Relaxed point defects in Zr2GeN (P63/mmc)

Each is one defect in a periodic cell, named by the atoms that it adds and removes. Nearby atoms may have rearranged, and its site needn't be the most stable one. Unless it was free, the lattice is the bulk crystal's, which may come from another functional.

One interstitial H atom (Ge14HN14Zr28), relaxed in r2SCAN with the lattice free:
57
Lattice="6.5793 5.6979 0 1.6448 -8.5468 0 0 0 -13.5541" pbc="T T T"
N 4.923 -2.855 -13.551
N 3.298 0.001 -13.551
N 6.584 -0.02 -13.551
N 1.651 -8.534 -13.539
N 1.66 -2.873 -13.539
N 4.914 2.836 -13.539
N 3.29 -5.706 -13.415
Zr 1.632 -4.75 -12.272
Zr 4.947 -4.748 -12.272
Zr 3.293 -1.913 -12.28
Zr 6.583 -1.902 -12.28
Zr 1.646 0.927 -12.272
Zr 4.929 0.942 -12.28
Zr 6.58 3.79 -12.276
Ge 1.65 -6.653 -10.153
Ge 3.29 -3.813 -10.153
Ge 6.575 -3.805 -10.153
Ge 1.649 -0.955 -10.153
Ge 4.935 -0.958 -10.153
Ge 3.285 1.894 -10.153
Ge 6.58 1.886 -10.153
Zr 1.644 -4.761 -8.025
Zr 4.931 -4.753 -8.025
Zr 3.296 -1.917 -8.034
Zr 6.585 -1.897 -8.034
Zr 1.65 0.943 -8.025
Zr 4.924 0.941 -8.034
Zr 6.58 3.79 -8.044
N 3.29 -5.706 -6.762
N 1.652 -2.875 -6.783
N 4.93 -2.853 -6.764
N 0.012 0.006 -6.783
N 3.296 -0.006 -6.764
N 6.579 -0.015 -6.764
N 4.916 2.844 -6.783
Zr 1.662 -6.66 -5.481
Zr 3.278 -3.819 -5.481
Zr 6.6 -3.791 -5.55
Zr 1.648 -0.983 -5.55
Zr 4.935 -0.958 -5.496
Zr 3.286 1.907 -5.481
Zr 6.556 1.901 -5.55
Ge 1.466 -4.736 -3.405
Ge 5.042 -4.611 -3.405
Ge 3.268 -1.909 -3.379
Ge 6.592 -1.926 -3.379
Ge 1.717 0.776 -3.405
Ge 4.945 0.961 -3.379
Ge 6.58 3.79 -3.384
H 3.29 -5.706 -2.22
Zr 1.686 -6.641 -1.279
Zr 3.282 -3.849 -1.279
Zr 4.935 -0.958 -1.259
Zr 3.257 1.919 -1.279
Zr 6.585 -3.799 -1.219
Zr 1.65 -0.966 -1.219
Zr 6.57 1.892 -1.219

One interstitial B atom (BGe18N18Zr36), relaxed in r2SCAN with the lattice free:
73
Lattice="4.9567 8.5853 0 4.9567 -8.5853 0 0 0 -13.4152" pbc="T T T"
N 3.321 -5.728 -13.406
N 4.956 -2.895 -13.406
N 0.019 -0.008 -13.406
N 3.289 -0.008 -13.406
N 1.654 2.846 -13.408
N 4.944 2.858 -13.406
N 3.308 5.69 -13.406
N 6.61 5.708 -13.409
Zr 3.311 -1.921 -12.173
Zr 6.61 -1.905 -12.207
Zr 4.974 0.93 -12.207
Zr 8.247 0.93 -12.207
Zr 6.61 3.795 -12.173
Zr 4.954 6.665 -12.173
Zr 4.989 -4.803 -12.071
Zr 1.654 0.974 -12.071
Zr 3.275 3.782 -12.071
Ge 4.767 -6.803 -10.067
Ge 3.251 -3.799 -10.067
Ge 6.61 -3.61 -10.067
Ge 1.654 -1.033 -10.067
Ge 4.992 -0.95 -10.067
Ge 8.229 -0.95 -10.067
Ge 3.498 1.782 -10.067
Ge 6.61 1.854 -10.067
B 1.654 2.846 -10.067
Ge 5.013 4.786 -10.067
Zr 4.989 -4.803 -8.062
Zr 1.654 0.974 -8.062
Zr 3.275 3.782 -8.062
Zr 3.311 -1.921 -7.96
Zr 6.61 3.795 -7.96
Zr 4.954 6.665 -7.96
Zr 6.61 -1.905 -7.926
Zr 4.974 0.93 -7.926
Zr 8.247 0.93 -7.926
N 3.321 -5.728 -6.727
N 4.956 -2.895 -6.727
N 0.019 -0.008 -6.727
N 3.289 -0.008 -6.727
N 6.61 -0.015 -6.652
N 1.654 2.846 -6.726
N 4.944 2.858 -6.727
N 3.308 5.69 -6.727
N 6.61 5.708 -6.724
Zr 4.965 -6.689 -5.489
Zr 3.306 -3.831 -5.461
Zr 6.61 -3.839 -5.489
Zr 1.654 -0.969 -5.461
Zr 3.299 1.897 -5.489
Zr 4.958 4.754 -5.461
Zr 4.955 -0.971 -5.447
Zr 8.266 -0.971 -5.447
Zr 6.61 1.897 -5.447
Ge 4.975 -4.795 -3.359
Ge 6.61 -1.987 -3.359
Ge 3.294 -1.93 -3.359
Ge 1.654 0.958 -3.359
Ge 4.903 0.97 -3.359
Ge 8.318 0.97 -3.359
Ge 3.289 3.791 -3.359
Ge 6.61 3.814 -3.359
Ge 4.971 6.655 -3.359
Zr 3.306 -3.831 -1.257
Zr 1.654 -0.969 -1.257
Zr 4.955 -0.971 -1.271
Zr 8.266 -0.971 -1.271
Zr 6.61 1.897 -1.271
Zr 4.958 4.754 -1.257
Zr 4.965 -6.689 -1.229
Zr 6.61 -3.839 -1.229
Zr 3.299 1.897 -1.23
N 6.61 -0.015 -0.066

One interstitial O atom (Ge18N18OZr36), relaxed in r2SCAN with the lattice free:
73
Lattice="4.9613 8.5932 0 4.9613 -8.5932 0 0 0 -13.4503" pbc="T T T"
Zr 4.954 -4.756 -12.225
Zr 3.309 -1.906 -12.225
Zr 6.612 -1.899 -12.163
Zr 1.651 0.966 -12.181
Zr 4.967 0.966 -12.225
Zr 8.258 0.966 -12.225
Zr 3.31 3.837 -12.225
Zr 6.612 3.83 -12.175
Zr 4.955 6.687 -12.225
Ge 4.673 -6.508 -10.085
Ge 6.612 -3.893 -10.085
Ge 3.357 -3.778 -10.085
Ge 1.651 -1.274 -10.085
Ge 4.886 -0.902 -10.085
Ge 8.339 -0.902 -10.085
O 1.651 0.966 -10.085
Ge 6.612 1.86 -10.085
Ge 3.59 2.085 -10.085
Ge 4.907 4.815 -10.085
Zr 6.612 -1.899 -8.007
Zr 1.651 0.966 -7.988
Zr 6.612 3.83 -7.995
Zr 4.954 -4.756 -7.945
Zr 3.309 -1.906 -7.945
Zr 4.967 0.966 -7.945
Zr 8.258 0.966 -7.945
Zr 3.31 3.837 -7.945
Zr 4.955 6.687 -7.945
N 4.97 -2.847 -6.705
N 8.255 -2.847 -6.705
N 0.02 0.024 -6.703
N 3.283 0.024 -6.703
N 6.612 -0.003 -6.705
N 1.651 2.85 -6.703
N 4.966 2.88 -6.702
N 8.259 2.88 -6.702
N 6.612 5.731 -6.702
Zr 3.302 -3.81 -5.451
Zr 6.612 -3.81 -5.471
Zr 4.957 -0.943 -5.471
Zr 8.268 -0.943 -5.471
Zr 6.612 1.924 -5.451
Zr 4.962 4.783 -5.451
Zr 4.955 -6.671 -5.445
Zr 1.651 -0.948 -5.445
Zr 3.308 1.922 -5.445
Ge 4.965 -4.737 -3.36
Ge 3.331 -1.907 -3.36
Ge 6.612 -1.899 -3.36
Ge 4.978 0.947 -3.36
Ge 8.247 0.947 -3.36
Ge 1.651 0.966 -3.36
Ge 6.612 3.83 -3.36
Ge 3.299 3.856 -3.36
Ge 4.933 6.686 -3.36
Zr 4.955 -6.671 -1.275
Zr 3.302 -3.81 -1.269
Zr 1.651 -0.948 -1.275
Zr 3.308 1.922 -1.275
Zr 6.612 1.924 -1.269
Zr 4.962 4.783 -1.269
Zr 6.612 -3.81 -1.249
Zr 4.957 -0.943 -1.249
Zr 8.268 -0.943 -1.249
N 4.97 -2.847 -0.014
N 8.255 -2.847 -0.014
N 0.02 0.024 -0.016
N 3.283 0.024 -0.016
N 6.612 -0.003 -0.014
N 1.651 2.85 -0.016
N 4.966 2.88 -0.018
N 8.259 2.88 -0.018
N 6.612 5.731 -0.018

One interstitial C atom (CGe18N18Zr36), relaxed in r2SCAN with the lattice free:
73
Lattice="4.969 8.6066 0 4.969 -8.6066 0 0 0 -13.4284" pbc="T T T"
Zr 4.962 -4.768 -12.202
Zr 3.313 -1.91 -12.202
Zr 1.658 0.967 -12.22
Zr 4.977 0.973 -12.202
Zr 8.277 0.973 -12.202
Zr 3.322 3.839 -12.202
Zr 6.627 3.836 -12.168
Zr 4.972 6.696 -12.202
Zr 6.627 -1.902 -12.129
Ge 4.899 -6.642 -10.077
Ge 6.627 -3.899 -10.077
Ge 3.328 -3.807 -10.077
Ge 1.658 -1.028 -10.077
Ge 4.897 -0.903 -10.077
Ge 8.357 -0.903 -10.077
C 1.658 0.967 -10.077
Ge 6.627 1.908 -10.077
Ge 3.386 1.965 -10.077
Ge 4.957 4.8 -10.077
Zr 4.962 -4.768 -7.951
Zr 3.313 -1.91 -7.951
Zr 6.627 -1.902 -8.024
Zr 4.977 0.973 -7.951
Zr 8.277 0.973 -7.951
Zr 3.322 3.839 -7.951
Zr 6.627 3.836 -7.985
Zr 4.972 6.696 -7.951
Zr 1.658 0.967 -7.933
N 4.968 -8.597 -6.682
N 3.31 -5.725 -6.701
N 6.627 -5.724 -6.682
N 1.658 -2.863 -6.701
N 4.977 -2.854 -6.72
N 8.277 -2.854 -6.72
N 3.317 0.009 -6.682
N 6.627 0.004 -6.72
N 4.974 2.882 -6.701
Zr 3.309 -3.817 -5.455
Zr 6.627 -3.806 -5.481
Zr 4.978 -0.95 -5.481
Zr 8.276 -0.95 -5.481
Zr 6.627 1.929 -5.455
Zr 4.976 4.789 -5.455
Zr 4.961 -6.677 -5.433
Zr 1.658 -0.957 -5.433
Zr 3.324 1.929 -5.433
Ge 4.987 -4.727 -3.362
Ge 3.36 -1.909 -3.362
Ge 6.627 -1.902 -3.362
Ge 5 0.931 -3.362
Ge 8.254 0.931 -3.362
Ge 1.658 0.967 -3.362
Ge 6.627 3.836 -3.362
Ge 3.298 3.879 -3.362
Ge 4.925 6.697 -3.362
Zr 4.961 -6.677 -1.292
Zr 3.309 -3.817 -1.27
Zr 1.658 -0.957 -1.292
Zr 3.324 1.929 -1.292
Zr 6.627 1.929 -1.27
Zr 4.976 4.789 -1.27
Zr 6.627 -3.806 -1.244
Zr 4.978 -0.95 -1.244
Zr 8.276 -0.95 -1.244
N 4.968 -8.597 -0.043
N 3.31 -5.725 -0.023
N 6.627 -5.724 -0.043
N 1.658 -2.863 -0.023
N 4.977 -2.854 -0.005
N 8.277 -2.854 -0.005
N 3.317 0.009 -0.043
N 6.627 0.004 -0.005
N 4.974 2.882 -0.023

One interstitial Fe atom (FeGe18N18Zr36, net moment 1.6 μB), relaxed in r2SCAN with the lattice free:
73
Lattice="-4.922 -8.5999 0 -9.8444 0 0 0 0 -13.592" pbc="T T T"
N -11.404 -2.904 -13.589
N -8.132 -2.904 -13.589
N -4.846 -2.923 -13.583
Zr -13.063 -7.688 -12.472
Zr -6.473 -7.688 -12.472
Zr -9.768 -7.702 -12.435
Zr -9.768 -1.881 -12.363
Zr -6.489 -1.922 -12.353
Zr -3.202 -1.922 -12.353
Zr -4.846 -4.867 -12.266
Zr -11.402 -4.831 -12.279
Zr -8.134 -4.831 -12.279
Fe -4.846 -7.655 -10.201
Ge -12.774 -6.171 -10.201
Ge -9.77 -6.153 -10.201
Ge -6.763 -6.172 -10.201
Ge -9.768 -3.563 -10.201
Ge -6.4 -3.626 -10.201
Ge -3.292 -3.625 -10.201
Ge -8.085 -0.851 -10.201
Ge -1.607 -0.85 -10.201
Ge -4.846 -0.808 -10.201
Zr -4.846 -4.867 -8.135
Zr -11.402 -4.831 -8.122
Zr -8.134 -4.831 -8.122
Zr -9.768 -7.702 -7.966
Zr -9.768 -1.881 -8.038
Zr -6.489 -1.922 -8.049
Zr -3.202 -1.922 -8.049
Zr -13.063 -7.688 -7.929
Zr -6.473 -7.688 -7.929
N -13.05 -5.747 -6.76
N -9.768 -5.738 -6.761
N -6.485 -5.747 -6.76
N -11.404 -2.904 -6.813
N -8.132 -2.904 -6.813
N -4.846 -2.923 -6.818
N -9.768 -0.015 -6.687
N -6.467 -0.027 -6.728
N -3.224 -0.027 -6.728
Zr -6.483 -3.852 -5.557
Zr -3.209 -3.852 -5.557
Zr -11.398 -6.696 -5.492
Zr -8.138 -6.696 -5.492
Zr -4.846 -6.694 -5.466
Zr -9.768 -3.84 -5.545
Zr -8.118 -0.998 -5.486
Zr -4.846 -1.015 -5.499
Zr -1.573 -0.998 -5.486
Ge -13.022 -7.672 -3.405
Ge -9.768 -7.694 -3.405
Ge -6.513 -7.672 -3.405
Ge -11.407 -4.772 -3.405
Ge -8.129 -4.772 -3.405
Ge -4.845 -4.741 -3.405
Ge -9.768 -1.999 -3.405
Ge -6.491 -2.026 -3.405
Ge -3.2 -2.026 -3.405
Zr -11.398 -6.696 -1.317
Zr -8.138 -6.696 -1.317
Zr -4.846 -6.694 -1.343
Zr -6.483 -3.852 -1.252
Zr -3.209 -3.853 -1.252
Zr -9.768 -3.84 -1.264
Zr -8.118 -0.998 -1.323
Zr -4.846 -1.015 -1.31
Zr -1.573 -0.998 -1.323
N -9.768 -0.015 -0.122
N -6.467 -0.027 -0.081
N -3.224 -0.027 -0.081
N -13.05 -5.747 -0.05
N -9.768 -5.738 -0.048
N -6.485 -5.747 -0.049
